Relaxed structures from a DFT study of interstitial O in amorphous In-Ga-Zn oxide (In:Ga:Zn = 3:2:1)

They can include metastable forms and reference structures, such as a clean host or a free molecule. Learned potentials proposed many of the starting structures, and made any amorphous part.

A periodic cell (Ga24In36O103Zn12, charge -2), relaxed in HSE06:
175
Lattice="13.0278 0 0 0 13.0278 0 0 0 13.0278" pbc="T T T"
Ga 0.603 0.223 0.036
O 7.778 5.708 0.02
Ga 2.69 5.679 0.123
Zn 0.784 8.695 0.053
In 6.239 11.11 0.242
O 9.061 0.855 0.319
O 7.048 2.808 0.3
O 8.516 10.266 0.337
In 3.656 0.921 0.374
O 4.388 6.107 0.75
In 12.612 5.106 0.77
O 9.791 8.074 0.763
O 3.913 3.114 0.872
Ga 10.463 9.816 0.956
O 11.06 11.523 1.119
In 10.49 2.23 1.239
Ga 2.836 10.688 1.182
O 5.828 12.942 1.18
O 1.647 4.882 1.343
In 7.714 8.481 1.371
O 1.164 9.992 1.398
Zn 7.66 4.513 1.575
In 7.525 1.172 1.793
O 0.625 12.721 1.812
O 11.537 3.855 1.884
O 3.548 8.659 1.907
Ga 2.588 3.433 2.12
O 6.416 10.128 2.076
O 1.064 2.454 2.302
O 12.272 6.562 2.317
O 3.249 0.8 2.392
O 8.715 2.88 2.411
Ga 4.916 6.097 2.537
O 8.918 5.73 2.601
In 10.328 7.264 2.641
In 12.718 11.026 2.55
O 11.287 9.438 2.709
O 3.836 11.139 2.666
O 6.051 4.686 2.751
Ga 1.494 0.799 2.944
Ga 4.934 9.43 2.883
O 11.305 1.391 2.978
O 5.934 7.62 2.961
In 4.938 12.89 3.208
O 8.632 8.536 3.275
O 8.512 12.892 3.258
O 6.226 1.552 3.52
Zn 2.747 7.843 3.547
In 12.512 3.027 3.56
O 3.522 6.084 3.712
O 3.405 3.254 3.765
Ga 10.224 0.27 3.901
In 9.167 4.244 3.97
O 11.363 11.86 4.209
In 5.472 3.371 4.261
In 12.787 6.427 4.334
Zn 7.742 11.399 4.254
O 0.701 4.547 4.403
O 0.989 10.995 4.387
In 7.321 7.509 4.496
O 1.153 7.921 4.546
O 4.035 9.255 4.505
Zn 2.895 11.1 4.489
O 0.755 0.974 4.63
O 11.084 4.203 4.65
In 10.724 9.761 4.739
O 5.948 11.762 4.738
O 10.951 7.604 4.798
Zn 7.768 1.448 4.944
O 3.661 12.896 5.023
O 7.481 3.618 5.131
In 2.633 4.656 5.107
O 9.649 1.294 5.326
O 8.587 6.087 5.339
O 9.013 10.649 5.456
In 12.766 12.213 5.787
O 6.807 8.919 6.022
In 1.097 9.305 6.027
In 2.25 1.137 6.062
O 4.516 3.959 6.121
O 12.234 10.14 6.244
Ga 5.233 12.882 6.218
O 6.14 6.299 6.317
O 6.557 1.083 6.38
Ga 11.601 4.386 6.392
Ga 7.476 5.011 6.411
In 4.801 9.654 6.36
O 12.487 6.022 6.492
O 2.495 6.069 6.616
In 10.08 6.952 6.653
O 2.792 10.31 6.683
Zn 10.594 1.405 7.008
O 12.165 2.788 7
O 1.984 2.987 7.046
Zn 4.365 5.977 7.089
O 10.082 4.941 7.231
O 1.264 12.713 7.181
O 3.92 0.833 7.388
In 8.486 10.15 7.383
O 5.133 11.425 7.434
O 11.615 12.879 7.441
O 10.139 8.839 7.528
Ga 0.992 6.372 7.62
Ga 6.655 7.782 7.556
O 4.772 7.97 7.797
O 0.59 8.21 7.837
Zn 7.28 1.928 7.92
In 3.975 2.968 7.925
O 8.26 6.962 7.929
O 7.485 4.087 7.968
Zn 11.875 9.444 8.1
In 3.053 11.929 8.142
Ga 0.478 3.135 8.217
O 9.179 1.823 8.318
O 7.966 11.825 8.492
O 7.061 9.269 8.695
O 0.663 4.936 8.809
In 9.418 3.915 8.944
O 4.465 4.993 8.874
O 5.762 2.377 9.082
In 12.876 12.792 9.151
O 2.534 7.115 9.361
In 6.098 11.106 9.398
Ga 4.014 8.284 9.459
O 12.3 10.682 9.469
In 9.185 0.027 9.633
O 0.44 1.97 9.662
O 11.315 3.71 9.659
In 6.375 4.389 9.747
Ga 8.569 7.233 9.73
O 4.023 10.056 9.666
O 1.808 12.153 9.75
O 3.259 2.374 9.814
Zn 1.008 8.231 9.901
O 9.807 5.884 10.07
O 4.6 12.512 10.06
Ga 4.741 1.289 10.201
O 11.092 0.566 10.321
Ga 3.537 5.784 10.271
O 6.998 6.426 10.271
O 12.353 7.458 10.337
In 12.193 5.437 10.391
O 8.131 3.695 10.689
O 7.747 0.876 10.801
O 9.202 8.514 10.878
O 4.523 7.266 10.978
O 9.715 11.439 11.026
In 1.776 2.94 11.117
In 11.737 2.373 11.158
Ga 12.713 10.428 11.219
In 2.967 11.173 11.153
O 1.387 9.622 11.257
O 6.801 10.715 11.328
O 2.674 4.819 11.513
Ga 8.551 10.128 11.494
O 5.45 4.727 11.636
O 0.035 4.001 11.82
Zn 10.903 7.814 11.761
Ga 8.267 2.153 11.945
O 12.819 12.115 11.862
O 4.94 1.667 11.968
In 9.363 5.056 11.961
Ga 6.372 6.393 12.019
O 9.968 3.086 12.332
O 11.251 5.935 12.403
In 10.686 12.621 12.432
O 11.905 9.335 12.541
O 1.797 1.543 12.589
O 2.112 7.368 12.746
Ga 5.345 3.302 12.776
O 4.188 10.245 12.816
O 11.967 1.263 12.964
O 6.287 7.999 12.953
In 4.148 8.145 12.965
O 2.564 12.153 12.993
